Relaxed surfaces of CoH (Fm-3m)

Miller indices refer to the conventional cell with roughly a = 3.7 Å. A slab's termination, or an adsorbate's site, needn't be the most stable one. Unless it was free, the lattice is the bulk crystal's, which may come from another functional.

A (111) slab (16 Co and 16 H atoms), relaxed in r2SCAN:
32
Lattice="2.6263 0 0 0 4.5489 0 0 0 31.9545" pbc="T T F"
H 0 3.12 7.166
Co 1.313 2.33 8.05
Co 0 4.52 8.194
H 0 1.512 9.103
H 1.313 3.775 9.337
Co 1.313 0.76 10.345
Co 0 3.024 10.401
H 0 0.011 11.51
H 1.313 2.257 11.476
Co 0 1.512 12.608
Co 1.313 3.795 12.622
H 1.313 0.761 13.736
H 0 3.028 13.736
Co 0 0 14.858
Co 1.313 2.274 14.855
H 0 1.517 15.974
H 1.313 3.79 15.98
Co 1.313 0.758 17.097
Co 0 3.033 17.1
H 1.313 2.279 18.219
H 0 4.546 18.219
Co 0 1.512 19.333
Co 1.313 3.796 19.346
H 1.313 0.747 20.445
H 0 3.05 20.478
Co 1.313 2.283 21.554
Co 0 4.547 21.609
H 0 1.532 22.618
H 1.313 3.795 22.851
Co 1.313 0.787 23.76
Co 0 2.977 23.905
H 1.313 2.187 24.789

A (111) slab (8 Co and 8 H atoms, net moment 0.3 μB), relaxed in r2SCAN with the first 8 atoms held:
16
Lattice="2.6263 0 0 -1.3132 2.2744 0 0 0 30.8336" pbc="T T F"
H 0 0 11.494
Co 0 1.516 12.615
H 1.313 0.758 13.735
Co 0 0 14.856
H 0 1.516 15.977
Co 1.313 0.758 17.098
H 0 0 18.219
Co 0 1.516 19.34
H 1.313 0.758 7.242
Co 0 0 8.122
H 0 1.516 9.231
Co 1.313 0.758 10.378
H 1.313 0.758 20.458
Co 0 0 21.584
H 0 1.516 22.713
Co 1.313 0.758 23.811

A (100) slab (12 Co and 12 H atoms), relaxed in r2SCAN:
24
Lattice="2.6263 0 0 0 5.4129 0 0 0 23.4399" pbc="T T F"
H 1.313 1.339 6.827
H 1.313 4.046 6.827
Co 0 2.706 7.061
Co 0 5.412 7.061
Co 1.313 1.277 8.888
H 0 2.632 8.907
Co 1.313 3.983 8.888
H 0 5.339 8.907
H 1.313 1.195 10.776
Co 0 2.549 10.779
H 1.313 3.902 10.776
Co 0 5.256 10.779
Co 1.313 1.116 12.661
H 0 2.47 12.664
Co 1.313 3.822 12.661
H 0 5.176 12.664
H 1.313 1.033 14.533
H 1.313 3.739 14.533
Co 0 2.388 14.552
Co 0 5.094 14.552
Co 1.313 0.959 16.379
Co 1.313 3.666 16.379
H 0 2.326 16.613
H 0 5.032 16.613
